Relaxed surfaces of SiS2 (I212121)

Miller indices refer to the conventional cell with roughly a = 5.2 Å, b = 5.7 Å, c = 18.5 Å. A slab's termination, or an adsorbate's site, needn't be the most stable one. Unless it was free, the lattice is the bulk crystal's, which may come from another functional.

A (011) slab (32 S and 16 Si atoms), relaxed in r2SCAN with the first 14 atoms held:
48
Lattice="9.7016 0 0 -2.7744 9.9984 0 0 0 24.3888" pbc="T T F"
Si 7.135 1.98 10.529
Si 5.747 6.979 10.529
S 1.245 1.691 10.798
S -0.143 6.691 10.798
S 8.118 3.668 11.431
S 6.73 8.667 11.431
S 6.834 0.666 12.194
S 5.447 5.665 12.194
S 4.187 2.577 12.958
S 2.8 7.577 12.958
S 1.394 4.425 13.591
S 0.007 9.424 13.591
Si 5.9 1.637 13.86
Si 4.512 6.636 13.86
S 5.241 0.272 6.836
S 2.644 2.226 7.619
S 1.214 7.103 7.778
S -1.68 9.014 8.212
S -0.198 3.999 8.254
Si 4.404 1.097 8.415
S 8.094 0.825 8.988
S 6.712 5.857 8.973
Si 1.525 3.058 9.172
Si 0.048 8.251 9.181
Si 2.266 6.412 9.469
S 5.398 2.694 9.569
S 3.927 7.72 9.573
Si -1.215 5.014 9.831
Si 0.176 0.08 9.853
S 1.125 9.756 10.144
S 2.745 4.542 10.204
S 0.015 1.094 14.186
S -1.26 6.41 14.251
Si 1.761 8.609 14.535
Si 3.173 3.524 14.562
S 7.092 3.233 14.773
S 5.624 8.129 14.838
Si -0.506 2.973 14.883
Si 1.816 0.44 15.217
Si 0.445 5.678 15.211
S 5.686 0.2 15.416
S 4.25 5.133 15.406
Si 7.305 7.272 15.982
S 2.802 2.127 16.136
S 1.546 7.224 16.175
S 0.031 4.088 16.598
S -1.48 9.145 16.773
S 6.995 6.117 17.546

A (112) slab (24 S and 12 Si atoms), relaxed in r2SCAN with the first 14 atoms held:
36
Lattice="7.6266 0 0 -0.2841 9.6974 0 0 0 24.0649" pbc="T T F"
S 0.958 4.508 10.209
S 4.62 4.444 10.358
Si 2.789 5.497 10.718
S 6.702 1.781 11.06
S 2.973 1.679 11.299
Si 4.838 2.71 11.597
S 4.647 8.597 11.991
S 0.931 8.561 12.074
Si 2.789 9.586 12.462
S 2.798 5.743 12.856
S 6.877 5.718 12.915
Si 1.024 6.826 13.352
S 5.055 3.017 13.707
S 1.091 2.953 13.856
S 0.686 5.788 6.868
S 1.855 2.451 7.417
Si 6.875 7.388 7.403
S 6.282 3.291 7.854
Si 0.637 4.082 8.132
S 0.966 0.838 8.436
S 4.928 0.213 8.464
Si 6.584 1.504 8.946
S 2.945 7.153 9.333
S 6.515 7.148 9.542
Si 4.702 8.262 9.866
Si 6.881 4.006 14.182
S 3.111 0.343 14.53
S 6.68 9.664 14.458
Si 1.106 1.085 14.931
S 1.297 7.1 15.453
Si -0.151 8.554 16.077
S 6.96 4.366 16.291
Si 5.406 5.714 16.794
S 1.076 0.557 17.036
S 3.591 5.145 17.187
S 5.961 7.699 17.333

A (103) slab (24 S and 12 Si atoms), relaxed in r2SCAN with the first 12 atoms held:
36
Lattice="5.5901 0 0 -2.795 11.8381 0 0 0 24.9461" pbc="T T F"
S 2.729 9.28 10.77
S 2.676 5.808 11.272
S 2.795 2.436 11.831
Si 4.193 0.82 11.995
S 0.119 10.959 12.323
Si 1.398 9.253 12.467
S 0.066 7.575 12.724
Si 1.398 5.897 12.982
S 0.119 4.191 13.126
Si 1.398 2.492 13.454
S 0 0.876 13.618
S 2.676 9.341 14.177
S 2.733 11.567 6.999
S 2.763 9.498 7.379
S 3.461 2.272 7.627
S 3.072 5.688 7.958
Si 4.255 0.512 8.529
S 0.274 7.501 8.932
S -0.001 10.846 8.893
Si 3.883 3.953 8.955
Si 1.445 9.286 9.059
S 0.419 4.018 9.369
Si 1.53 5.85 9.442
S -0.158 0.917 10.268
S 2.729 5.914 14.642
S 2.655 2.396 15.152
S 0.156 10.965 15.781
Si 1.563 9.356 16.025
S -0.149 4.271 16.288
Si 1.428 5.72 16.361
S 0.472 7.601 16.732
Si 1.485 3.028 16.837
Si -1.07 11.143 17.539
S 2.953 9.675 17.649
S 2.554 4.629 17.846
S 0.854 1.296 17.928

A (213) slab (40 S and 20 Si atoms), relaxed in r2SCAN with the first 24 atoms held:
60
Lattice="9.7016 0 0 1.8338 12.1881 0 0 0 25.5479" pbc="T T F"
Si 5.636 4.102 10.7
S 4.701 6.03 10.745
Si 2.79 1.966 10.978
S 1.814 3.866 11.236
S 8.68 1.871 11.36
Si 8.627 9.884 11.53
S 7.571 11.739 11.629
S 4.753 9.784 12.027
S 2.031 7.664 12.124
Si 9.724 3.487 12.336
S 8.754 5.406 12.506
S 5.882 3.473 12.743
S 3.091 1.144 12.933
Si 5.859 11.405 12.888
Si 3.014 9.269 13.166
S 2.038 11.169 13.424
S 8.904 9.173 13.548
Si 7.016 4.999 13.718
S 5.961 6.854 13.817
S 3.143 4.899 14.215
S 0.42 2.778 14.312
Si 9.947 10.79 14.524
S 7.143 0.521 14.694
S 6.105 10.776 14.931
S 1.607 0.32 6.451
S 8.628 9.821 7.383
S 6.533 7.233 7.749
Si 0.738 1.197 8.039
S 8.293 0.805 8.273
S 0.535 3.329 8.282
Si 8.34 8.246 8.571
S 3.553 8.706 8.947
S 10.133 7.001 9.021
Si 8.532 2.616 9.339
S 7.222 4.296 9.282
Si 5.275 7.524 9.4
S 1.883 0.439 9.789
S 4.49 2.542 9.8
Si 1.663 8.351 10.13
S 10.355 10.264 10.305
S 7.409 8.326 10.577
Si 4.27 6.525 15.122
S 3.317 8.465 15.128
Si 1.426 4.369 15.39
S 7.276 4.231 15.66
S 4.421 2.121 15.832
Si 5.287 0.163 15.903
S 10.185 6.2 15.952
S 10.335 10.198 16.481
Si 8.22 5.857 16.727
S 7.419 7.82 16.671
Si 2.709 1.672 16.962
Si 8.001 0.102 17.051
S 4.449 6.027 17.178
S 1.669 3.456 17.328
S 4.088 12.117 17.708
S 7.759 11.94 17.834
Si 6.2 6.926 18.204
S 7.64 5.348 18.703
S 5.46 7.978 19.748

A (114) slab (32 S and 16 Si atoms), relaxed in r2SCAN with the first 16 atoms held:
48
Lattice="7.6266 0 0 3.2452 11.7227 0 0 0 25.2941" pbc="T T F"
Si 6.886 2.388 10.535
Si 2.789 8.239 10.526
Si 4.554 11.189 10.543
Si 8.651 5.338 10.552
S 6.896 1.986 12.649
S 2.889 7.996 12.647
S 4.771 10.852 12.648
S 3.348 1.944 12.698
S 5.028 4.909 12.744
S 8.744 4.967 12.675
S 6.786 7.827 12.845
S 8.433 10.747 12.771
Si 5.122 2.871 13.446
Si 6.886 5.771 13.42
Si 8.651 8.722 13.437
Si 6.602 11.644 13.429
S 3.362 0.666 6.721
S 1.124 3.881 6.712
S 3.051 6.678 6.727
S 7.615 9.073 6.857
S 6.555 7.258 6.978
S 4.278 9.823 6.968
S 4.727 3.813 7.116
Si 2.667 4.712 7.612
Si 6.189 10.445 7.632
Si 4.58 7.794 7.664
Si 4.426 1.982 7.939
S 6.389 10.47 9.744
S 5.138 1.318 9.761
S 1.058 1.47 9.804
S 6.853 4.396 9.808
S 2.84 4.511 9.805
S 8.566 7.366 9.822
S 4.634 7.455 9.79
S 10.312 10.294 9.962
S 1.56 2.6 15.362
S 5.278 2.463 15.53
S 8.868 8.515 15.547
S 6.557 11.198 15.488
S 6.909 5.465 15.572
S 4.822 8.204 15.778
Si 4.965 6.195 15.918
Si 1.818 0.718 16.406
Si 3.379 2.983 16.391
S 3.269 11.43 16.709
S 3.419 5.138 16.857
Si 2.933 9.073 16.905
S 3.016 1.662 18.019

A (010) slab (32 S and 16 Si atoms), relaxed in r2SCAN:
48
Lattice="5.1881 0 0 0 17.8415 0 0 0 24.9002" pbc="T T F"
S 1.241 0.094 6.707
S 3.822 2.505 6.931
S 1.457 13.509 6.905
S 3.917 15.729 7.066
Si 2.496 1.184 7.968
Si 2.485 14.501 8.249
Si 0.119 16.783 8.174
Si 4.734 2.558 8.877
S 3.984 0.454 9.418
S 1.525 2.371 9.459
S 3.901 8.816 9.571
S 1.221 11.194 9.619
S 1.381 15.952 9.606
S 1.362 6.456 9.747
S 3.77 13.507 9.708
S 3.972 4.318 9.764
Si 2.617 7.744 10.936
Si 0.017 9.963 10.879
Si 2.593 12.243 10.919
Si 0.041 5.454 11.135
S 1.303 8.864 12.228
S 3.946 11.11 12.176
S 3.83 6.607 12.293
S 1.375 13.261 12.399
S 1.219 4.34 12.501
S 3.953 15.527 12.607
S 3.836 2.189 12.724
S 1.292 17.784 12.673
Si 2.553 14.374 13.766
Si 2.577 1.042 14.021
Si 0.001 3.322 13.981
Si 5.165 16.665 13.964
S 3.81 13.238 15.136
S 4.012 4.586 15.193
S 1.232 15.376 15.153
S 1.373 2.273 15.281
S 1.213 7.031 15.294
S 3.881 17.737 15.329
S 1.069 11.291 15.441
S 3.798 9.375 15.482
Si 3.048 11.479 16.023
Si 0.109 5.58 16.651
Si 2.475 7.862 16.726
Si 0.098 10.104 16.932
S 3.865 6.808 17.834
S 1.137 4.588 17.995
S 3.96 11.426 17.969
S 1.353 9.015 18.193

A (001) slab (16 S and 8 Si atoms), relaxed in r2SCAN:
24
Lattice="5.1881 0 0 0 5.5901 0 0 0 31.5615" pbc="T T F"
S 0.849 3.063 6.318
Si 0.279 3.819 8.005
S 3.837 2.93 9.023
S 1.261 5.377 9.077
Si 2.632 4.213 10.232
S 3.824 0.021 11.32
S 1.432 2.802 11.327
Si 2.619 1.403 12.433
S 1.259 0.119 13.496
S 3.982 2.681 13.501
Si 0.027 1.399 14.685
S 3.918 0.066 15.78
S 1.324 2.729 15.782
Si 2.621 1.396 16.876
S 1.388 0.114 18.061
S 3.853 2.676 18.065
Si 0.025 1.392 19.129
S 1.23 2.774 20.242
S 4.026 5.583 20.234
Si 0.038 4.172 21.329
S 3.855 3.008 22.484
S 1.242 5.456 22.539
Si 2.873 4.566 23.556
S 3.443 5.322 25.243
